Relaxed surfaces of Sc2Fe3Si5 (P4/mnc)

Miller indices refer to the conventional cell with roughly a = 10.2 Å, c = 5.2 Å. A slab's termination, or an adsorbate's site, needn't be the most stable one. Unless it was free, the lattice is the bulk crystal's, which may come from another functional.

A (101) slab (36 Fe, 24 Sc and 60 Si atoms), relaxed in r2SCAN:
120
Lattice="10.0918 0 0 0 11.3731 0 0 0 28.2179" pbc="T T F"
Si 3.446 2.239 7.49
Si 1.6 7.925 7.49
Sc 2.703 5.015 7.66
Sc 2.343 10.702 7.66
Si 0.175 4.035 7.904
Si 4.871 9.721 7.904
Fe 4.975 0.58 8.242
Fe 0.071 6.266 8.241
Si 10.054 0.592 8.252
Si 5.083 6.278 8.252
Sc 5.725 3.656 8.357
Sc 9.413 9.343 8.357
Fe 1.438 2.344 8.831
Fe 3.608 8.03 8.83
Fe 8.845 2.547 8.861
Fe 6.292 8.233 8.861
Si 8.302 4.72 9.046
Si 6.836 10.407 9.045
Si 6.899 1.42 9.168
Si 8.239 7.107 9.168
Si 3.173 0.99 9.596
Si 1.873 6.676 9.596
Si 3.275 3.394 9.803
Si 1.771 9.08 9.804
Fe 8.639 0.108 10.059
Fe 6.498 5.794 10.059
Fe 3.811 5.615 10.166
Fe 1.235 11.302 10.166
Si 0.006 1.813 10.614
Fe 5.053 1.797 10.567
Si 5.04 7.499 10.614
Fe 10.084 7.484 10.567
Sc 0.728 4.528 10.682
Sc 4.318 10.215 10.683
Si 5.322 4.042 10.98
Si 9.816 9.729 10.98
Si 6.807 0.206 11.383
Sc 7.7 3.008 11.407
Si 8.331 5.893 11.383
Sc 7.438 8.695 11.407
Sc 2.394 1.808 12.141
Si 3.254 4.609 12.14
Sc 2.652 7.495 12.141
Si 1.792 10.295 12.14
Si 4.784 0.79 12.605
Si 0.262 6.476 12.605
Sc 9.386 0.307 12.892
Si 0.002 3.027 12.94
Sc 5.752 5.993 12.892
Si 5.043 8.714 12.94
Fe 5.035 3.003 12.951
Fe 0.011 8.689 12.951
Fe 8.849 4.919 13.427
Fe 6.289 10.605 13.427
Fe 1.453 4.734 13.544
Fe 3.593 10.421 13.544
Si 6.83 1.431 13.766
Si 8.308 7.118 13.765
Si 6.876 3.86 13.956
Si 8.262 9.546 13.956
Si 3.216 3.395 14.262
Si 1.83 9.081 14.262
Si 1.784 0.137 14.453
Si 3.262 5.824 14.452
Fe 8.639 2.521 14.674
Fe 6.499 8.207 14.673
Fe 1.243 2.336 14.79
Fe 3.803 8.023 14.791
Sc 4.34 1.261 15.326
Si 10.089 4.227 15.278
Fe 5.057 4.252 15.267
Sc 0.706 6.948 15.326
Si 5.048 9.914 15.278
Fe 10.081 9.939 15.267
Si 9.83 0.778 15.613
Si 5.308 6.465 15.613
Si 6.838 2.646 16.077
Sc 7.698 5.447 16.077
Si 8.3 8.333 16.078
Sc 7.44 11.133 16.077
Si 1.761 1.362 16.835
Sc 2.392 4.247 16.811
Si 3.285 7.048 16.835
Sc 2.654 9.933 16.811
Si 4.77 3.212 17.238
Si 0.276 8.899 17.238
Sc 9.364 2.727 17.536
Sc 5.774 8.413 17.535
Si 10.086 5.442 17.604
Si 5.051 11.129 17.604
Fe 5.038 5.458 17.651
Fe 0.007 11.144 17.651
Fe 6.281 1.64 18.052
Fe 8.857 7.326 18.052
Fe 3.593 1.46 18.159
Fe 1.452 7.147 18.159
Si 6.817 3.861 18.414
Si 8.321 9.548 18.414
Si 8.219 0.578 18.622
Si 6.919 6.265 18.622
Si 3.193 5.835 19.05
Si 1.853 0.148 19.05
Si 1.79 2.534 19.172
Si 3.256 8.221 19.173
Fe 1.246 4.708 19.357
Fe 8.654 4.911 19.387
Fe 3.799 10.395 19.357
Fe 6.484 10.597 19.387
Sc 4.367 3.599 19.861
Sc 0.679 9.285 19.861
Si 5.008 0.976 19.966
Fe 10.021 0.989 19.976
Si 0.037 6.663 19.966
Fe 5.117 6.675 19.976
Si 9.917 3.22 20.314
Si 5.221 8.906 20.314
Sc 7.389 2.239 20.558
Sc 7.749 7.926 20.558
Si 6.645 5.016 20.728
Si 8.492 10.703 20.728

A (001) slab (24 Fe, 16 Sc and 40 Si atoms), relaxed in r2SCAN:
80
Lattice="10.0918 0 0 0 10.0918 0 0 0 25.3971" pbc="T T F"
Si 0 0 7.546
Si 8.258 3.477 7.603
Fe 0 5.046 7.608
Si 1.834 6.615 7.603
Si 0.335 3.041 8.514
Si 9.757 7.051 8.514
Si 6.875 0.187 8.748
Si 3.217 9.905 8.748
Fe 8.761 1.428 8.787
Fe 1.331 8.664 8.787
Fe 1.466 1.198 8.878
Sc 2.644 4.33 8.919
Sc 7.448 5.762 8.919
Fe 8.626 8.894 8.878
Sc 5.934 2.69 8.954
Sc 4.158 7.402 8.954
Si 3.341 1.838 9.947
Si 6.751 8.254 9.947
Fe 5.046 0 9.979
Fe 0 5.046 9.959
Si 0 0 10.114
Si 8.366 3.278 10.081
Si 5.046 5.046 10.06
Si 1.726 6.814 10.081
Sc 0.712 2.394 11.332
Sc 9.38 7.698 11.332
Sc 7.699 0.707 11.374
Si 5.296 1.812 11.414
Fe 3.806 3.587 11.42
Fe 6.498 3.796 11.406
Si 1.84 4.78 11.43
Si 8.251 5.312 11.43
Fe 3.593 6.296 11.406
Fe 6.286 6.504 11.42
Si 4.796 8.28 11.414
Sc 2.392 9.385 11.374
Si 0 0 12.689
Fe 5.046 0 12.713
Si 3.243 1.816 12.703
Si 8.289 3.23 12.694
Fe 0 5.046 12.685
Si 5.046 5.046 12.708
Si 1.803 6.862 12.694
Si 6.849 8.276 12.703
Si 6.886 0.266 13.967
Fe 1.452 1.25 13.991
Fe 8.852 1.458 13.978
Si 0.25 3.234 13.983
Sc 2.653 4.339 14.024
Sc 7.438 5.753 14.024
Si 9.842 6.858 13.983
Fe 1.24 8.633 13.978
Fe 8.639 8.842 13.991
Si 3.205 9.826 13.967
Sc 5.758 2.652 14.065
Sc 4.334 7.44 14.065
Si 0 0 15.337
Si 3.32 1.768 15.316
Si 5.046 5.046 15.283
Si 6.772 8.324 15.316
Fe 5.046 0 15.438
Fe 0 5.046 15.418
Si 8.387 3.208 15.45
Si 1.705 6.884 15.45
Sc 0.888 2.356 16.444
Sc 9.204 7.736 16.444
Sc 7.69 0.716 16.479
Fe 6.512 3.848 16.519
Fe 3.58 6.244 16.519
Sc 2.402 9.376 16.479
Fe 3.715 3.618 16.61
Si 1.829 4.859 16.649
Si 8.263 5.233 16.649
Fe 6.377 6.474 16.61
Si 5.381 2.005 16.883
Si 4.711 8.087 16.883
Fe 5.046 0 17.789
Si 3.212 1.569 17.795
Si 6.88 8.523 17.795
Si 5.046 5.046 17.851

A (201) slab (36 Fe, 24 Sc and 60 Si atoms, net moment 0.5 μB), relaxed in r2SCAN:
120
Lattice="10.0918 0 0 0 14.5553 0 0 0 26.5721" pbc="T T F"
Si 3.575 9.801 7.56
Sc 5.911 11.506 7.889
Si 1.859 0.188 7.967
Si 0.305 2.867 8.186
Si 8.384 12.949 8.261
Sc 2.353 7.202 8.579
Fe 9.923 0.728 8.688
Si 5.078 1.429 8.696
Si 10.049 8.557 8.69
Fe 1.467 10.336 8.681
Fe 8.956 10.732 8.652
Fe 6.465 14.157 8.822
Fe 5.08 8.58 8.898
Fe 3.764 14.064 8.893
Si 3.292 11.767 9.002
Si 1.66 4.503 9.128
Si 4.895 6.306 9.106
Sc 7.54 2.57 9.222
Si 7.089 9.568 9.228
Sc 9.445 6.051 9.62
Sc 0.777 12.969 9.743
Si 3.139 9.372 9.926
Si 6.875 7.287 10.045
Si 5.288 12.704 10.145
Si 8.236 14.471 10.135
Sc 2.622 1.734 10.167
Si 5.066 3.155 10.419
Fe 6.287 5.13 10.445
Fe 10.058 3.034 10.469
Fe 3.608 4.961 10.488
Fe 5.119 10.376 10.488
Fe 8.685 8.63 10.607
Si 0.051 10.426 10.583
Fe 1.241 8.477 10.769
Si 0.238 0.826 10.961
Sc 7.702 11.75 10.984
Si 1.78 6.273 11.113
Si 3.247 13.6 11.09
Si 8.256 4.287 11.198
Sc 5.713 0.586 11.393
Si 1.809 3.893 11.58
Sc 4.302 7.603 11.6
Si 8.289 1.877 11.856
Si 6.867 9.137 11.862
Si 9.827 7.246 12.03
Sc 2.402 10.914 12.03
Fe 6.484 3.212 12.331
Fe 10.082 5.011 12.326
Fe 5.037 12.244 12.345
Fe 8.826 14.238 12.294
Si 5.043 5.015 12.361
Si 10.084 12.288 12.357
Fe 1.45 14.082 12.399
Fe 3.804 3.076 12.451
Sc 7.445 6.435 12.801
Si 4.797 10.034 12.806
Si 3.242 0.885 12.882
Si 1.79 8.136 12.969
Si 6.851 13.392 13.074
Sc 9.4 9.696 13.237
Sc 0.691 2.203 13.336
Si 3.241 13.062 13.498
Si 8.302 3.763 13.603
Si 6.85 11.013 13.69
Si 5.294 1.865 13.766
Sc 2.646 5.464 13.771
Fe 6.287 8.822 14.121
Fe 0.01 6.887 14.247
Si 5.049 6.884 14.211
Fe 3.608 8.687 14.241
Fe 8.642 12.372 14.173
Si 0.008 14.165 14.215
Fe 5.055 14.21 14.227
Fe 1.266 12.216 14.278
Sc 7.689 0.984 14.542
Si 0.265 4.653 14.542
Si 3.225 2.762 14.71
Si 1.803 10.021 14.716
Sc 5.789 4.296 14.972
Si 8.283 8.006 14.992
Sc 4.379 11.313 15.18
Si 1.836 7.611 15.374
Si 8.311 5.626 15.459
Si 6.845 12.854 15.482
Sc 2.39 0.148 15.588
Si 9.854 11.073 15.611
Fe 8.851 3.421 15.803
Si 10.041 1.472 15.989
Fe 1.407 3.268 15.965
Fe 4.973 1.522 16.084
Fe 3.804 6.769 16.127
Fe 6.483 6.937 16.085
Fe 0.034 8.864 16.103
Si 5.025 8.743 16.153
Sc 7.47 10.164 16.405
Si 1.856 11.983 16.437
Si 4.804 13.749 16.427
Si 3.217 4.612 16.527
Si 6.953 2.526 16.646
Sc 9.315 13.485 16.829
Sc 0.647 5.848 16.952
Si 3.002 2.33 17.344
Si 8.432 7.396 17.444
Sc 2.552 9.329 17.35
Si 5.197 5.592 17.466
Si 6.8 0.131 17.571
Fe 5.012 3.319 17.674
Fe 6.328 12.39 17.679
Fe 3.626 12.297 17.751
Fe 1.136 1.167 17.921
Fe 8.624 1.563 17.891
Si 0.043 3.341 17.882
Si 5.014 10.47 17.876
Fe 0.169 11.17 17.885
Sc 7.739 4.696 17.994
Si 1.707 13.504 18.311
Si 9.787 9.032 18.386
Si 8.233 11.711 18.605
Sc 4.181 0.392 18.683
Si 6.517 2.098 19.012
